Relaxed structures from a DFT study of Co substituting for Si at the coincidence interface of Si-terminated CoSi2(111) with two sheets of graphene

They can include metastable forms and reference structures, such as a clean host or a free molecule. Learned potentials proposed many of the starting structures, and made any amorphous part.

A slab (C84Co37Si71), relaxed in r2SCAN+rVV10 with the first 69 atoms held:
192
Lattice="5.6295 9.7506 0 -11.259 0 0 0 0 30.24" pbc="T T F"
C -9.938 0.454 9.83
C -2.432 0.453 9.834
C -4.844 0.918 9.834
C -1.091 0.918 9.83
C -7.257 1.382 9.833
C -3.504 1.382 9.837
C -9.669 1.847 9.827
C -5.916 1.847 9.832
C -8.33 2.31 9.832
C -0.823 2.311 9.827
C -3.235 2.775 9.834
C 0.517 2.775 9.83
C -5.648 3.239 9.827
C -1.894 3.239 9.832
C -8.061 3.704 9.834
C -4.308 3.704 9.83
C -6.72 4.168 9.83
C 0.786 4.169 9.834
C -1.627 4.632 9.833
C 2.126 4.632 9.837
C -4.04 5.097 9.827
C -0.287 5.098 9.832
C -6.452 5.561 9.827
C -2.7 5.56 9.832
C -5.112 6.025 9.83
C 2.394 6.025 9.834
C -0.019 6.489 9.827
C 3.735 6.489 9.832
C -2.432 6.954 9.834
C 1.321 6.954 9.83
C -4.844 7.419 9.834
C -1.091 7.419 9.83
C -3.504 7.883 9.837
C 4.002 7.883 9.833
C -5.916 8.348 9.832
C 1.59 8.347 9.827
C -0.823 8.812 9.827
C 2.929 8.811 9.832
C -3.236 9.276 9.834
C 0.517 9.275 9.83
C -1.895 9.74 9.832
C 5.611 9.74 9.827
Si -9.134 0.296 13.237
Si -5.378 0.299 13.237
Si -1.629 0.3 13.237
Si -3.504 3.547 13.237
Si 0.252 3.55 13.237
Si -7.258 3.551 13.237
Si -5.378 6.8 13.237
Si -1.629 6.801 13.237
Si 2.125 6.797 13.237
Co -9.133 2.464 13.892
Co -5.382 2.466 13.892
Co -1.626 2.467 13.892
Co -7.255 5.717 13.892
Co -3.503 5.714 13.892
Co 0.248 5.716 13.892
Co -5.382 8.966 13.892
Co -1.626 8.968 13.892
Co 2.126 8.964 13.892
Si -7.257 1.382 14.658
Si -3.504 1.382 14.655
Si 0.249 1.382 14.657
Si -5.38 4.632 14.657
Si -1.627 4.632 14.658
Si 2.126 4.632 14.655
Si -3.504 7.883 14.655
Si 0.249 7.883 14.657
Si 4.002 7.883 14.658
C -3.928 0.008 6.457
C -0.175 0.008 6.457
C -6.341 0.473 6.457
C -2.588 0.473 6.457
C -8.753 0.937 6.457
C -5.001 0.937 6.457
C -7.413 1.401 6.457
C 0.093 1.401 6.457
C -9.826 1.865 6.457
C -2.32 1.865 6.457
C -4.732 2.33 6.457
C -0.979 2.33 6.457
C -7.145 2.794 6.457
C -3.392 2.794 6.457
C -5.805 3.258 6.457
C 1.701 3.258 6.457
C -8.217 3.723 6.457
C -0.711 3.723 6.457
C -3.124 4.187 6.457
C 0.629 4.187 6.457
C -5.537 4.651 6.457
C -1.784 4.651 6.457
C -7.949 5.116 6.457
C -4.196 5.116 6.457
C -6.609 5.58 6.457
C 0.897 5.58 6.457
C -1.515 6.044 6.457
C 2.237 6.044 6.457
C -3.928 6.509 6.457
C -0.175 6.509 6.457
C -6.341 6.973 6.457
C -2.588 6.973 6.457
C -5 7.437 6.457
C 2.506 7.437 6.457
C 0.093 7.902 6.457
C 3.846 7.901 6.457
C -2.32 8.366 6.457
C 1.433 8.366 6.457
C -4.732 8.83 6.457
C -0.979 8.83 6.457
C -3.392 9.294 6.457
C 4.114 9.294 6.457
Si -9.134 2.458 16.175
Si -5.377 2.473 16.171
Si -1.632 2.473 16.172
Si -7.24 5.714 16.18
Si -3.504 5.705 16.174
Si 0.231 5.713 16.181
Si -5.381 8.966 16.174
Si -1.627 8.966 16.174
Si 2.125 8.986 16.178
Co 2.126 4.629 16.936
Co -7.25 1.381 16.959
Co -3.505 1.408 16.954
Co 0.241 1.381 16.96
Co -5.363 4.623 16.98
Co -1.647 4.622 16.982
Co -3.504 7.88 16.956
Co 0.246 7.891 16.957
Co 4.005 7.892 16.958
Si -9.134 0.3 17.679
Si -5.386 0.299 17.713
Si -1.625 0.3 17.714
Si -7.256 3.55 17.682
Si 0.248 3.551 17.683
Si -5.378 6.798 17.687
Si -1.63 6.798 17.687
Si 2.125 6.797 17.666
Si -3.507 3.558 17.809
Si -3.51 1.388 19.169
Si 2.118 4.629 19.227
Si 0.24 7.892 19.25
Si -7.256 1.363 19.26
Si 0.234 1.364 19.261
Si -5.378 4.626 19.269
Si -1.643 4.627 19.271
Si -3.512 7.873 19.256
Si 3.997 7.891 19.251
Co -9.141 0.286 19.976
Co -5.359 0.316 20.045
Co -1.663 0.316 20.046
Co -7.292 3.544 19.98
Co 0.269 3.544 19.981
Co -5.396 6.808 19.991
Co -1.625 6.81 19.991
Co 2.118 6.772 19.96
Co -3.511 3.522 20.18
Si -3.51 5.731 20.724
Si 2.118 8.863 20.738
Si -9.141 2.444 20.771
Si -5.452 2.514 20.759
Si -1.57 2.514 20.76
Si -7.268 5.707 20.753
Si 0.246 5.707 20.753
Si -5.387 8.964 20.782
Si -1.635 8.965 20.782
Co -3.511 1.302 21.484
Si -9.142 0.28 22.245
Si -7.26 3.525 22.294
Si 0.237 3.525 22.294
Si -5.372 6.751 22.289
Si -1.651 6.752 22.289
Si 2.118 6.796 22.274
Si -5.46 0.25 22.37
Si -1.563 0.249 22.371
Co -5.237 2.5 22.989
Co -1.785 2.499 22.99
Co -3.511 5.444 22.956
Co -7.288 5.706 23.041
Co 0.264 5.706 23.04
Co 2.118 8.981 23.019
Co -9.141 2.415 23.062
Co -5.32 8.929 23.091
Co -1.703 8.931 23.09
Si -7.155 1.445 23.708
Si 0.133 1.445 23.71
Si -5.478 4.618 23.69
Si -1.546 4.618 23.691
Si 2.117 4.606 23.68
Si -3.511 7.614 23.701
Si 0.25 7.851 23.691
Si 3.984 7.851 23.692
Si -3.512 1.323 23.886
